Relaxed structures: Fm-3m SrO(100) on I-4 ZnGa2S4(100)

4 cells of SrO(100) on 1 of ZnGa2S4(100), with [001] along [010]; the film is strained by +2.5% and +0.4% in the plane and −0.5% along its normal. The learned potential PET-MAD placed the film on the substrate, for up to three pairs of terminations. DFT then relaxed up to 6 Å on each side of the interface, with the rest of the substrate held and the rest of the film rigid, and the same atoms of each slab alone.

The interface (14 Ga, 28 O, 28 S, 28 Sr and 7 Zn atoms), relaxed in r2SCAN+rVV10:
105
Lattice="5.2788 0 0 0 10.3367 0 0 0 50.4" pbc="T T F"
S 1.373 1.212 6.774
S 3.924 3.956 6.886
Ga 2.604 2.518 8.014
Zn 0.304 0.399 8.497
Ga 4.95 4.748 8.609
S 3.95 6.545 9.527
S 3.9 1.396 9.633
S 1.371 3.785 9.618
S 1.383 8.983 9.57
Ga 0.016 7.769 10.926
Ga 2.666 10.332 10.917
Zn 2.616 5.214 10.952
S 1.312 1.339 12.19
S 4.01 3.832 12.229
S 1.33 6.544 12.325
S 3.907 8.981 12.263
Zn 0 0 13.569
Ga 2.639 2.584 13.569
Ga 0 5.168 13.569
S 3.942 6.524 14.828
S 3.976 1.356 14.948
S 1.26 3.813 14.905
S 1.38 8.981 14.871
Ga 2.639 0 16.208
Zn 2.639 5.168 16.208
Ga 0 7.753 16.208
S 1.302 1.356 17.468
S 4.019 3.813 17.51
S 3.899 8.981 17.545
S 1.337 6.524 17.588
Zn 0 0 18.847
Ga 2.639 2.584 18.847
Ga 0 5.168 18.847
S 3.949 6.538 20.1
S 3.97 1.34 20.229
S 1.266 3.83 20.19
S 1.371 8.97 20.152
Zn 2.657 5.21 21.48
Ga 5.274 7.752 21.498
Ga 2.62 10.32 21.494
S 1.393 1.383 22.782
S 3.901 3.801 22.834
S 3.895 8.962 22.845
S 1.33 6.542 22.917
Zn 5.012 0.356 23.901
Ga 0.323 4.747 23.865
Ga 2.686 2.499 24.423
S 3.948 1.175 25.639
S 1.347 3.889 25.59
Sr 5.148 2.651 28.247
Sr 2.503 0.053 28.274
O 2.487 2.672 28.34
Sr 2.517 5.26 28.284
O 5.125 5.257 28.335
O 2.511 7.824 28.346
Sr 5.151 7.826 28.299
O 5.192 0.041 28.366
O 2.52 0.071 30.793
Sr 5.152 0.077 30.815
Sr 2.51 2.653 30.805
O 5.146 2.654 30.787
O 2.508 5.239 30.792
Sr 5.151 5.229 30.809
Sr 2.512 7.825 30.816
O 5.152 7.817 30.791
Sr 2.512 0.069 33.362
O 5.151 0.069 33.362
O 2.512 2.654 33.362
Sr 5.151 2.654 33.362
Sr 2.512 5.238 33.362
O 5.151 5.238 33.362
O 2.512 7.822 33.362
Sr 5.151 7.822 33.362
O 2.512 0.069 35.924
Sr 5.151 0.069 35.924
Sr 2.512 2.654 35.924
O 5.151 2.654 35.924
O 2.512 5.238 35.924
Sr 5.151 5.238 35.924
Sr 2.512 7.822 35.924
O 5.151 7.822 35.924
Sr 2.512 0.069 38.485
O 5.151 0.069 38.485
O 2.512 2.654 38.485
Sr 5.151 2.654 38.485
Sr 2.512 5.238 38.485
O 5.151 5.238 38.485
O 2.512 7.822 38.485
Sr 5.151 7.822 38.485
O 2.507 0.067 41.049
Sr 5.154 0.07 41.047
Sr 2.514 2.654 41.047
O 5.147 2.651 41.049
O 2.507 5.236 41.049
Sr 5.154 5.238 41.047
Sr 2.514 7.822 41.047
O 5.147 7.82 41.049
O 5.149 0.061 43.512
O 2.51 2.645 43.512
O 5.149 5.229 43.512
O 2.51 7.814 43.512
Sr 2.51 0.067 43.574
Sr 5.149 2.651 43.574
Sr 2.51 5.235 43.574
Sr 5.149 7.82 43.574

The strained slab of Fm-3m SrO(100) alone (28 O and 28 Sr atoms), relaxed in r2SCAN+rVV10:
56
Lattice="5.2788 0 0 0 10.3367 0 0 0 28.8" pbc="T T F"
Sr 2.52 0.056 6.761
O 5.16 0.053 6.816
O 2.521 2.637 6.816
Sr 5.16 2.64 6.761
Sr 2.52 5.224 6.761
O 5.16 5.222 6.816
O 2.521 7.806 6.816
Sr 5.16 7.809 6.761
O 2.521 0.056 9.261
Sr 5.16 0.057 9.286
Sr 2.521 2.641 9.286
O 5.16 2.64 9.261
O 2.521 5.224 9.261
Sr 5.16 5.225 9.286
Sr 2.521 7.809 9.286
O 5.16 7.808 9.261
Sr 2.522 0.057 11.839
O 5.161 0.057 11.839
O 2.522 2.641 11.839
Sr 5.161 2.641 11.839
Sr 2.522 5.226 11.839
O 5.161 5.226 11.839
O 2.522 7.81 11.839
Sr 5.161 7.81 11.839
O 2.522 0.057 14.4
Sr 5.161 0.057 14.4
Sr 2.522 2.641 14.4
O 5.161 2.641 14.4
O 2.522 5.226 14.4
Sr 5.161 5.226 14.4
Sr 2.522 7.81 14.4
O 5.161 7.81 14.4
Sr 2.522 0.057 16.962
O 5.161 0.057 16.962
O 2.522 2.641 16.962
Sr 5.161 2.641 16.962
Sr 2.522 5.226 16.962
O 5.161 5.226 16.962
O 2.522 7.81 16.962
Sr 5.161 7.81 16.962
O 2.517 0.055 19.526
Sr 5.163 0.058 19.524
Sr 2.524 2.642 19.524
O 5.156 2.639 19.526
O 2.517 5.223 19.526
Sr 5.163 5.226 19.524
Sr 2.524 7.81 19.524
O 5.156 7.808 19.526
O 5.159 0.049 21.988
O 2.52 2.633 21.988
O 5.159 5.217 21.988
O 2.52 7.801 21.988
Sr 2.52 0.055 22.05
Sr 5.159 2.639 22.05
Sr 2.52 5.223 22.05
Sr 5.159 7.807 22.05
